Relaxed structures from a DFT study of interstitial H near the interface of SiO2 on the polar faces of GaN

They can include metastable forms and reference structures, such as a clean host or a free molecule. Learned potentials proposed many of the starting structures, and made any amorphous part.

A periodic cell (Ga79H7N75O73Si33, net moment 1 μB), relaxed in r2SCAN:
267
Lattice="11.4786 0 0 -0.4415 11.4701 0 0.483 -0.349 25.1699" pbc="T T T"
N 2.291 8.851 0.414
N 8.457 7.199 0.495
N 4.589 11.12 0.585
N 9.375 4.181 0.686
N 6.249 4.874 0.724
N 3.211 5.732 0.692
N 0.111 6.481 0.697
N 5.405 8.009 0.67
N 1.881 0.465 0.833
N 1.003 3.47 0.834
N 10.701 9.564 0.813
N 7.717 10.359 0.83
N 10.309 1.19 0.892
N 7.192 1.923 0.887
N 4.104 2.726 0.952
Ga 1.872 7.064 1.242
Ga 10.25 7.735 1.24
Ga 4.058 9.354 1.177
Ga 3.71 0.886 1.333
Ga 11.116 4.741 1.346
Ga 8.011 5.431 1.252
Ga 4.989 6.187 1.327
Ga 7.203 8.55 1.291
Ga 1.019 10.094 1.302
Ga 6.751 0.112 1.374
Ga 8.972 2.431 1.425
Ga 2.754 3.997 1.421
Ga 0.557 1.706 1.488
Ga 5.875 3.183 1.511
Ga 9.45 10.892 1.481
N 8.055 5.494 3.244
N 1.891 7.046 3.23
N 10.245 7.775 3.231
N 4.073 9.319 3.185
N 6.744 0.113 3.338
N 3.67 0.892 3.316
N 11.14 4.723 3.305
N 4.974 6.228 3.275
N 7.186 8.529 3.252
N 1.012 10.073 3.264
N 0.576 1.679 3.408
N 8.944 2.435 3.377
N 5.864 3.188 3.427
N 2.758 3.978 3.356
N 9.411 10.844 3.406
Ga 5.391 8.019 3.77
Ga 3.202 5.769 3.928
Ga 0.114 6.52 3.893
Ga 8.505 7.257 3.922
Ga 2.332 8.817 3.911
Ga 10.736 9.54 3.939
Ga 4.528 11.082 3.943
Ga 1.903 0.378 3.959
Ga 10.283 1.171 4.018
Ga 7.186 1.895 4.004
Ga 4.077 2.68 3.992
Ga 0.992 3.474 3.989
Ga 9.372 4.236 3.956
Ga 6.317 4.99 3.962
Ga 7.635 10.312 3.956
H 5.751 9.135 5.588
N 5.443 8.175 5.809
N 1.891 0.382 5.909
N 7.168 1.911 5.938
N 4.078 2.7 5.939
N 1.001 3.467 5.918
N 9.37 4.236 5.905
N 6.307 5.026 5.912
N 3.247 5.79 5.877
N 0.134 6.511 5.863
N 8.533 7.254 5.889
N 2.309 8.826 5.871
N 10.734 9.554 5.89
N 7.621 10.301 5.922
N 4.534 11.076 5.911
N 10.284 1.162 5.96
Ga 8.938 2.446 6.544
Ga 11.147 4.726 6.537
Ga 1.897 7.039 6.516
Ga 10.3 7.782 6.545
Ga 6.745 0.129 6.59
Ga 3.645 0.901 6.564
Ga 0.595 1.675 6.572
Ga 5.857 3.214 6.56
Ga 2.749 3.996 6.559
Ga 8.068 5.495 6.605
Ga 4.974 6.21 6.612
Ga 3.98 9.357 6.639
Ga 0.989 10.091 6.588
Ga 9.415 10.826 6.551
Ga 7.339 8.525 6.665
N 1.933 7.05 8.43
N 6.76 0.132 8.526
N 3.646 0.895 8.502
N 0.608 1.668 8.52
N 8.921 2.45 8.464
N 5.845 3.236 8.497
N 2.723 4.013 8.49
N 11.143 4.713 8.473
N 4.994 6.294 8.524
N 10.265 7.794 8.49
N 4.118 9.312 8.541
N 1.019 10.088 8.55
N 9.436 10.807 8.492
N 8.036 5.507 8.558
N 7.206 8.551 8.565
Ga 10.271 1.171 9.028
Ga 0.166 6.519 9.017
Ga 7.161 1.945 9.144
Ga 4.051 2.722 9.073
Ga 9.377 4.213 9.145
Ga 1.91 0.391 9.243
Ga 0.979 3.457 9.199
Ga 3.21 5.777 9.19
Ga 8.524 7.272 9.239
Ga 2.344 8.797 9.207
Ga 10.754 9.54 9.227
Ga 7.677 10.353 9.192
Ga 4.539 11.112 9.182
Ga 6.267 4.989 9.26
Ga 5.441 8.053 9.268
N 10.234 1.179 10.9
N 0.229 6.516 10.876
N 3.985 2.758 10.95
N 7.132 1.962 11.082
N 9.361 4.204 11.076
N 3.235 5.764 11.1
N 2.385 8.795 11.104
N 7.741 10.369 11.122
N 4.542 11.146 11.108
N 0.904 3.426 11.213
N 8.523 7.266 11.197
N 5.495 8.045 11.213
N 1.929 0.402 11.286
N 6.217 4.954 11.257
N 10.792 9.488 11.254
Ga 11.112 4.842 11.617
Ga 6.779 0.156 11.698
Ga 3.764 1.029 11.733
Ga 0.437 1.562 11.719
Ga 8.922 2.412 11.679
Ga 5.719 3.117 11.735
Ga 10.362 7.596 11.69
Ga 9.537 10.902 11.697
Ga 2.725 4.003 11.8
Ga 8.019 5.447 11.782
Ga 1.911 7.018 11.793
Ga 7.25 8.615 11.888
Ga 4.127 9.344 11.898
Ga 1.122 10.015 11.927
Ga 4.921 6.298 11.961
O 10.639 6.037 13.07
O 10.966 0.337 13.195
O 4.889 2.061 13.21
H 2.727 3.949 13.323
H 1.693 6.891 13.299
O 8.97 2.022 13.448
O 6.713 -0.068 13.459
O 8.186 5.302 13.571
O 7.421 8.979 13.673
O 1.411 9.76 13.695
O 4.789 6.384 13.792
Si 9.837 0.942 14.27
Si 9.606 5.584 14.256
Si 7.087 10.393 14.401
Si 4.966 2.431 14.813
O 8.519 11.136 14.781
O 6.066 3.644 14.882
O 10.136 4.264 14.997
O 3.135 8.079 14.968
Si 2.373 9.505 14.951
O 3.519 10.668 14.984
Si 3.93 6.684 15.129
O 3.513 2.915 15.334
O 2.825 5.489 15.341
O 9.62 6.845 15.274
O 10.598 1.689 15.486
O 5.435 1.209 15.75
O 0.985 3.516 15.697
O 6.096 10.251 15.693
Si 2.502 4.024 15.938
Si 10.9 3.215 15.954
O 7.381 5.838 16.043
Si 4.734 11.089 15.975
Si 6.785 4.312 16.174
O 1.525 9.598 16.318
Si 8.522 6.952 16.443
O 4.801 6.786 16.539
O 7.909 3.289 16.717
O 8.176 8.526 16.669
O 10.482 9.892 16.865
O 5.632 4.441 17.314
O 10.358 3.355 17.494
O 2.64 4.094 17.527
Si 0.478 9.611 17.511
Si 9.004 9.661 17.495
O 4.253 10.81 17.495
O 8.08 10.976 17.697
Si 5.276 5.937 17.855
O 9.125 6.477 17.87
Si 8.825 3.204 18.06
O 0.507 8.181 18.302
O 0.89 10.808 18.547
O 6.606 6.436 18.692
O 8.583 1.823 18.847
Si 2.75 4.871 18.919
O 4.067 5.824 18.92
Si 4.873 -0.161 19.021
Si 7.999 0.327 19.009
O 9.367 9.206 19.018
O 8.358 4.368 19.1
Si 8.139 5.976 19.06
O 6.409 0.309 19.175
O 1.46 5.812 19.186
O 3.969 1.167 19.272
Si 0.989 7.309 19.58
O 2.894 3.673 19.978
O 4.021 10.062 20.005
Si 1.181 -0.127 20.073
O 2.264 8.057 20.234
O 1.63 1.414 20.297
Si 3.112 2.109 20.285
Si 9.424 10.111 20.368
O 8.136 11.081 20.355
O 8.6 6.628 20.459
O 10.684 11.112 20.508
O 11.238 7.137 20.646
Si 2.865 9.388 20.931
O 1.677 10.478 21.064
Si 9.776 7.369 21.288
O 9.482 8.953 21.483
O 3.954 2.19 21.664
O 5.352 0.032 22.311
O 3.243 8.938 22.459
Si 4.831 1.466 22.788
O 9.675 6.75 22.814
O 5.733 8.954 23.393
O 4.92 4.458 23.491
O 11.064 4.573 23.526
O 2.322 5.038 23.533
O 1.115 7.642 23.488
O 6.047 2.223 23.563
O 9.769 2.215 23.606
O 8.365 4.408 23.613
O 6.977 6.553 23.635
O 1.119 1.192 23.717
O 7.792 -0.253 23.786
O 4.279 6.9 23.778
O 8.317 8.626 23.828
Si 2.277 8.701 23.756
O 9.916 10.642 23.814
Ga 5.604 10.696 23.755
O 3.701 1.015 23.936
Ga 6.606 3.988 23.941
Ga 0.755 5.892 23.899
Si 8.533 7.038 23.922
O 1.619 10.195 23.864
Si 9.79 3.756 24.029
Ga 10.855 0.885 24.084
Si 3.772 5.373 24.062
Si 5.737 7.549 24.063
Si 2.306 0.273 24.24
Si 8.448 10.163 24.227
H 7.645 1.54 25.03
H 1.494 3.065 24.98
H 11.128 9.337 24.966
H 4.669 2.401 25.107

A periodic cell (Ga79H7N75O73Si33, charge -1), relaxed in r2SCAN:
267
Lattice="11.4786 0 0 -0.4415 11.4701 0 0.483 -0.349 25.1699" pbc="T T T"
N 2.297 8.861 0.42
N 8.458 7.212 0.5
N 4.589 11.127 0.581
N 9.375 4.194 0.695
N 6.251 4.886 0.733
N 3.213 5.747 0.703
N 0.114 6.493 0.716
N 5.408 8.021 0.667
N 1.878 0.474 0.829
N 1.004 3.483 0.842
N 10.713 9.571 0.812
N 7.722 10.368 0.821
N 10.31 1.207 0.89
N 7.195 1.938 0.88
N 4.108 2.743 0.948
Ga 4.069 9.359 1.208
Ga 3.71 0.902 1.33
Ga 8.011 5.446 1.276
Ga 1.877 7.078 1.273
Ga 10.248 7.747 1.264
Ga 7.197 8.56 1.315
Ga 1.03 10.101 1.323
Ga 6.756 0.126 1.372
Ga 8.97 2.443 1.442
Ga 2.757 4.009 1.435
Ga 11.116 4.752 1.369
Ga 4.993 6.205 1.356
Ga 0.559 1.718 1.498
Ga 5.878 3.193 1.526
Ga 9.46 10.902 1.474
N 1.894 7.062 3.25
N 10.242 7.786 3.246
N 4.088 9.325 3.189
N 6.749 0.125 3.317
N 3.661 0.912 3.295
N 11.137 4.736 3.321
N 8.053 5.508 3.258
N 4.978 6.241 3.282
N 7.187 8.544 3.252
N 1.028 10.078 3.278
N 0.577 1.691 3.412
N 8.941 2.445 3.389
N 5.866 3.188 3.434
N 2.757 3.988 3.361
N 9.436 10.859 3.385
Ga 3.21 5.78 3.947
Ga 0.114 6.537 3.915
Ga 5.407 8.04 3.891
Ga 10.746 9.551 3.949
Ga 7.649 10.326 3.942
Ga 4.529 11.098 3.929
Ga 1.908 0.389 3.963
Ga 10.283 1.179 4.025
Ga 7.18 1.887 4.032
Ga 4.076 2.688 3.999
Ga 0.992 3.486 3.999
Ga 9.364 4.249 3.973
Ga 6.309 4.997 3.983
Ga 8.49 7.28 3.96
Ga 2.364 8.831 3.953
N 5.406 7.968 5.815
N 4.485 11.151 5.849
N 1.876 0.394 5.915
N 4.065 2.712 5.948
N 0.988 3.472 5.929
N 9.359 4.25 5.921
N 6.304 4.978 5.927
N 3.21 5.76 5.89
N 0.122 6.535 5.883
N 8.475 7.306 5.918
N 2.396 8.844 5.91
N 10.772 9.559 5.9
N 7.716 10.347 5.856
N 10.288 1.181 5.968
N 7.161 1.873 5.963
Ga 3.636 0.909 6.538
Ga 8.916 2.444 6.541
Ga 11.138 4.742 6.531
Ga 1.915 7.063 6.505
Ga 10.247 7.802 6.538
Ga 9.436 10.827 6.531
Ga 6.728 0.015 6.598
Ga 0.586 1.682 6.567
Ga 5.862 3.191 6.557
Ga 2.741 4.003 6.556
Ga 8.042 5.532 6.593
Ga 4.977 6.252 6.551
Ga 7.099 8.633 6.599
Ga 4.238 9.347 6.605
Ga 1.044 10.077 6.572
H 5.864 9.812 7.232
N 1.923 7.039 8.437
N 3.644 0.899 8.502
N 0.603 1.667 8.528
N 8.925 2.456 8.472
N 5.842 3.234 8.51
N 2.718 4.01 8.5
N 11.14 4.714 8.479
N 4.988 6.277 8.527
N 10.268 7.793 8.499
N 9.426 10.811 8.493
N 6.774 0.182 8.585
N 8.036 5.501 8.564
N 7.232 8.524 8.597
N 4.077 9.301 8.625
N 1.006 10.091 8.556
Ga 10.261 1.169 9.018
Ga 0.16 6.518 9.002
Ga 4.051 2.724 9.061
Ga 9.374 4.216 9.13
Ga 4.552 11.125 9.129
Ga 1.909 0.391 9.218
Ga 7.168 1.967 9.152
Ga 0.977 3.459 9.181
Ga 6.261 4.992 9.233
Ga 3.218 5.776 9.174
Ga 8.526 7.267 9.22
Ga 5.464 8.034 9.208
Ga 2.307 8.786 9.164
Ga 10.737 9.545 9.2
Ga 7.661 10.336 9.174
N 10.23 1.182 10.902
N 0.223 6.518 10.874
N 3.986 2.758 10.95
N 7.128 1.969 11.109
N 9.358 4.203 11.075
N 3.227 5.766 11.103
N 2.352 8.79 11.121
N 7.739 10.368 11.134
N 4.531 11.152 11.127
N 0.903 3.429 11.209
N 8.517 7.26 11.211
N 5.483 8.047 11.245
N 1.926 0.403 11.29
N 6.215 4.96 11.259
N 10.787 9.488 11.253
Ga 4.118 9.335 11.457
Ga 11.106 4.837 11.605
Ga 6.796 0.163 11.704
Ga 3.744 1.044 11.736
Ga 0.437 1.575 11.691
Ga 8.924 2.417 11.681
Ga 5.718 3.125 11.728
Ga 10.353 7.598 11.67
Ga 9.533 10.904 11.684
Ga 2.72 4 11.79
Ga 8.018 5.442 11.779
Ga 1.891 6.991 11.8
Ga 7.27 8.616 11.893
Ga 1.087 10.033 11.928
Ga 4.913 6.271 11.96
O 10.651 6.009 13.075
O 10.959 0.313 13.198
O 4.876 2.05 13.214
H 2.725 3.946 13.318
H 1.684 6.9 13.309
O 6.664 -0.128 13.458
O 8.962 2.004 13.452
O 8.189 5.279 13.572
O 7.397 8.947 13.693
O 1.447 9.77 13.683
O 4.797 6.358 13.795
Si 9.611 5.563 14.248
Si 9.834 0.923 14.264
Si 7.076 10.37 14.407
Si 4.96 2.427 14.81
O 8.502 11.124 14.774
O 6.063 3.637 14.878
O 3.174 8.086 14.913
Si 2.386 9.499 14.945
O 10.129 4.248 15.009
O 3.543 10.653 14.958
Si 3.932 6.673 15.12
O 3.513 2.92 15.338
O 2.809 5.496 15.34
O 9.622 6.829 15.267
O 10.594 1.669 15.486
O 0.981 3.502 15.697
O 6.101 10.246 15.716
O 5.428 1.207 15.754
Si 2.493 4.026 15.934
Si 10.895 3.195 15.954
O 7.369 5.845 16.036
Si 4.736 11.085 15.974
Si 6.783 4.314 16.164
O 1.547 9.565 16.316
Si 8.522 6.947 16.43
O 4.788 6.785 16.539
O 7.909 3.297 16.711
O 8.189 8.525 16.654
O 10.502 9.879 16.851
O 5.629 4.441 17.305
O 10.357 3.333 17.497
O 2.635 4.101 17.521
Si 0.494 9.597 17.509
Si 9.021 9.657 17.481
O 4.226 10.802 17.484
O 8.108 10.98 17.679
Si 5.274 5.934 17.853
O 9.121 6.471 17.859
Si 8.82 3.201 18.057
O 0.515 8.172 18.303
O 0.908 10.802 18.53
O 6.605 6.434 18.685
O 8.56 1.821 18.839
Si 2.75 4.865 18.919
O 4.068 5.817 18.919
Si 4.867 -0.177 19.013
Si 8.002 0.315 18.993
O 9.374 9.2 19.003
O 6.411 0.272 19.141
O 8.36 4.368 19.096
Si 8.141 5.977 19.056
O 1.459 5.803 19.188
O 3.981 1.163 19.262
Si 0.992 7.3 19.588
O 2.896 3.661 19.967
O 4.015 10.053 20
Si 1.19 -0.136 20.061
O 2.273 8.043 20.231
O 1.645 1.401 20.286
Si 3.125 2.1 20.285
O 8.138 11.072 20.337
O 8.604 6.634 20.448
Si 9.43 10.106 20.355
O 10.685 11.115 20.472
O 11.236 7.129 20.645
Si 2.867 9.374 20.94
O 1.668 10.455 21.051
Si 9.777 7.365 21.296
O 9.495 8.954 21.47
O 3.973 2.189 21.651
O 5.343 0.029 22.324
O 3.246 8.928 22.459
Si 4.837 1.471 22.797
O 9.666 6.751 22.813
O 5.738 8.954 23.38
O 6.059 2.234 23.548
O 4.917 4.46 23.506
O 11.063 4.597 23.535
O 2.326 5.049 23.54
O 1.121 7.65 23.492
O 9.784 2.237 23.597
O 8.366 4.415 23.614
O 6.98 6.563 23.638
O 1.118 1.191 23.701
O 7.791 -0.253 23.769
O 4.282 6.905 23.778
O 8.332 8.636 23.81
Si 2.288 8.704 23.775
O 1.644 10.205 23.85
Ga 5.602 10.692 23.772
O 9.915 10.661 23.802
O 3.694 1.043 23.933
Ga 0.764 5.903 23.932
Si 8.533 7.05 23.934
Si 9.792 3.773 24.042
Ga 6.608 4.002 23.964
Ga 10.855 0.902 24.095
Si 3.774 5.382 24.081
Si 5.739 7.558 24.072
Si 2.306 0.283 24.243
Si 8.45 10.172 24.225
H 7.653 1.564 25.024
H 1.494 3.084 24.988
H 11.15 9.329 24.964
H 4.671 2.431 25.103

A periodic cell (Ga79H7N75O73Si33, charge -1), relaxed in r2SCAN:
267
Lattice="11.4786 0 0 -0.4415 11.4701 0 0.483 -0.349 25.1699" pbc="T T T"
N 2.296 8.859 0.404
N 8.461 7.203 0.508
N 4.592 11.124 0.569
N 9.385 4.185 0.708
N 6.257 4.889 0.742
N 3.22 5.759 0.72
N 0.125 6.489 0.727
N 5.427 8.01 0.65
N 1.886 0.472 0.815
N 10.681 9.564 0.79
N 7.707 10.37 0.839
N 10.324 1.193 0.916
N 7.195 1.923 0.906
N 4.113 2.765 0.921
N 1.01 3.469 0.862
Ga 4.08 9.347 1.184
Ga 3.721 0.92 1.304
Ga 8.019 5.437 1.276
Ga 1.884 7.092 1.294
Ga 10.253 7.741 1.26
Ga 7.198 8.557 1.323
Ga 1.003 10.097 1.282
Ga 6.732 0.114 1.416
Ga 2.762 4.017 1.443
Ga 11.128 4.744 1.377
Ga 5.003 6.214 1.369
Ga 0.58 1.696 1.532
Ga 8.978 2.43 1.451
Ga 5.879 3.194 1.525
Ga 9.445 10.893 1.5
N 4.142 9.269 3.131
N 3.696 0.989 3.245
N 10.244 7.767 3.245
N 0.938 10.06 3.205
N 11.153 4.727 3.332
N 8.064 5.496 3.262
N 4.994 6.249 3.31
N 1.904 7.098 3.27
N 7.202 8.535 3.275
N 6.702 0.112 3.367
N 0.61 1.657 3.446
N 8.951 2.433 3.4
N 5.881 3.204 3.437
N 2.762 4.013 3.373
N 9.389 10.851 3.421
Ga 3.207 5.808 3.948
Ga 0.138 6.539 3.907
Ga 8.509 7.261 3.938
Ga 5.419 8.049 3.898
Ga 10.72 9.542 3.93
Ga 1.997 0.307 3.988
Ga 10.305 1.166 4.03
Ga 7.177 1.884 4.012
Ga 4.086 2.71 3.984
Ga 1.007 3.463 4.002
Ga 9.379 4.238 3.967
Ga 6.32 5 3.982
Ga 2.373 8.944 3.957
Ga 7.604 10.326 3.975
Ga 4.417 11.059 3.982
H 2.797 10.577 4.604
N 4.078 2.689 5.948
N 0.994 3.469 5.94
N 9.369 4.245 5.923
N 6.304 5.003 5.935
N 3.231 5.754 5.902
N 0.12 6.517 5.887
N 8.504 7.277 5.907
N 5.422 8.054 5.888
N 10.752 9.557 5.897
N 7.644 10.322 5.937
N 1.866 0.41 5.973
N 10.279 1.166 5.983
N 7.178 1.921 5.955
N 2.337 8.775 5.956
N 4.59 11.104 5.987
Ga 8.937 2.454 6.54
Ga 11.144 4.734 6.532
Ga 1.901 7.012 6.525
Ga 10.274 7.794 6.534
Ga 9.423 10.817 6.544
Ga 6.776 0.134 6.588
Ga 3.651 0.882 6.558
Ga 0.582 1.684 6.581
Ga 5.855 3.213 6.553
Ga 2.755 3.986 6.552
Ga 8.053 5.51 6.593
Ga 4.981 6.277 6.566
Ga 7.183 8.549 6.565
Ga 4.103 9.318 6.571
Ga 1.028 10.08 6.572
N 3.647 0.897 8.524
N 0.6 1.671 8.55
N 8.923 2.45 8.476
N 5.846 3.222 8.511
N 2.722 4.002 8.503
N 11.14 4.711 8.485
N 4.991 6.267 8.541
N 1.929 7.023 8.46
N 10.264 7.793 8.498
N 7.2 8.551 8.542
N 9.439 10.806 8.505
N 6.781 0.136 8.554
N 8.035 5.503 8.565
N 4.132 9.306 8.565
N 1.017 10.084 8.567
Ga 10.266 1.168 9.026
Ga 0.158 6.514 9.01
Ga 7.169 1.946 9.141
Ga 4.052 2.721 9.068
Ga 9.374 4.214 9.135
Ga 2.336 8.783 9.139
Ga 4.553 11.125 9.121
Ga 1.907 0.391 9.22
Ga 0.979 3.459 9.189
Ga 6.266 4.979 9.237
Ga 3.219 5.76 9.185
Ga 8.514 7.279 9.198
Ga 5.463 8.02 9.207
Ga 10.751 9.539 9.207
Ga 7.681 10.333 9.176
N 10.232 1.177 10.909
N 0.224 6.516 10.879
N 3.99 2.755 10.957
N 7.129 1.952 11.096
N 9.359 4.198 11.08
N 3.232 5.757 11.114
N 2.374 8.79 11.098
N 7.745 10.358 11.13
N 4.539 11.144 11.117
N 0.905 3.429 11.221
N 8.512 7.263 11.186
N 5.49 8.042 11.239
N 1.93 0.399 11.296
N 6.219 4.95 11.26
N 10.793 9.481 11.258
Ga 4.13 9.333 11.472
Ga 11.108 4.836 11.611
Ga 6.801 0.152 11.704
Ga 3.747 1.037 11.732
Ga 0.441 1.573 11.695
Ga 8.923 2.409 11.68
Ga 5.722 3.114 11.729
Ga 10.351 7.594 11.67
Ga 9.541 10.899 11.69
Ga 2.723 3.993 11.803
Ga 8.02 5.442 11.773
Ga 1.897 6.993 11.79
Ga 7.274 8.611 11.894
Ga 1.099 10.026 11.918
Ga 4.918 6.261 11.963
O 10.641 6.025 13.072
O 10.955 0.306 13.204
O 4.889 2.04 13.216
H 2.734 3.931 13.329
H 1.689 6.925 13.301
O 8.945 1.989 13.449
O 6.657 -0.159 13.452
O 8.183 5.301 13.568
O 7.411 8.934 13.693
O 1.47 9.758 13.669
O 4.811 6.364 13.795
Si 9.606 5.57 14.249
Si 9.827 0.918 14.265
Si 7.078 10.354 14.409
Si 4.966 2.418 14.814
O 8.497 11.119 14.775
O 6.065 3.632 14.883
O 3.181 8.079 14.92
Si 2.392 9.491 14.945
O 10.13 4.243 14.986
O 3.547 10.646 14.961
Si 3.943 6.667 15.123
O 3.517 2.906 15.341
O 2.824 5.485 15.329
O 9.628 6.824 15.279
O 10.589 1.671 15.48
O 0.983 3.501 15.684
O 6.102 10.229 15.715
O 5.439 1.196 15.752
Si 10.896 3.197 15.943
Si 2.498 4.018 15.93
O 7.377 5.833 16.041
Si 4.742 11.075 15.978
Si 6.786 4.305 16.171
O 1.54 9.56 16.306
Si 8.526 6.94 16.441
O 4.797 6.775 16.541
O 7.912 3.285 16.712
O 8.188 8.517 16.66
O 10.5 9.87 16.852
O 5.633 4.431 17.312
O 10.36 3.341 17.485
O 2.632 4.102 17.516
Si 0.495 9.59 17.508
Si 9.021 9.648 17.487
O 4.235 10.792 17.487
O 8.108 10.972 17.681
Si 5.278 5.925 17.86
O 9.126 6.466 17.869
Si 8.828 3.196 18.056
O 0.52 8.165 18.3
O 0.911 10.797 18.525
O 6.61 6.425 18.691
O 8.578 1.813 18.836
Si 2.749 4.859 18.919
O 4.068 5.811 18.919
Si 4.875 -0.184 19.017
Si 8.009 0.311 18.995
O 9.374 9.192 19.008
O 6.418 0.274 19.14
O 8.364 4.36 19.096
Si 8.146 5.97 19.066
O 1.459 5.797 19.188
O 3.984 1.152 19.259
Si 0.995 7.296 19.589
O 2.9 3.651 19.959
O 4.028 10.042 20
Si 1.196 -0.143 20.059
O 2.28 8.038 20.225
O 1.65 1.394 20.284
Si 3.132 2.092 20.284
O 8.144 11.068 20.338
Si 9.433 10.099 20.361
O 8.61 6.623 20.457
O 10.692 11.104 20.47
O 11.239 7.128 20.643
Si 2.876 9.366 20.939
O 1.679 10.449 21.043
Si 9.783 7.359 21.305
O 9.496 8.947 21.475
O 3.988 2.186 21.643
O 5.353 0.023 22.32
O 3.249 8.918 22.457
Si 4.849 1.466 22.792
O 9.678 6.749 22.821
O 5.751 8.949 23.369
O 6.074 2.231 23.537
O 4.92 4.447 23.529
O 11.071 4.592 23.548
O 1.12 7.643 23.484
O 9.792 2.227 23.619
O 8.377 4.407 23.627
O 2.336 5.045 23.556
O 6.996 6.557 23.618
O 1.121 1.19 23.693
O 7.795 -0.254 23.768
O 4.299 6.896 23.77
O 8.344 8.634 23.83
Si 2.285 8.7 23.771
O 1.644 10.205 23.837
Ga 5.609 10.687 23.772
O 9.912 10.66 23.816
O 3.699 1.042 23.921
Ga 0.774 5.899 23.944
Si 8.542 7.047 23.942
Ga 6.617 3.997 23.97
Ga 10.867 0.894 24.119
Si 9.803 3.765 24.056
Si 3.783 5.383 24.098
Si 5.756 7.55 24.058
Si 2.31 0.284 24.234
Si 8.447 10.174 24.241
H 11.078 9.329 24.945
H 7.652 1.531 25.05
H 1.5 3.058 25.009
H 4.675 2.486 25.08
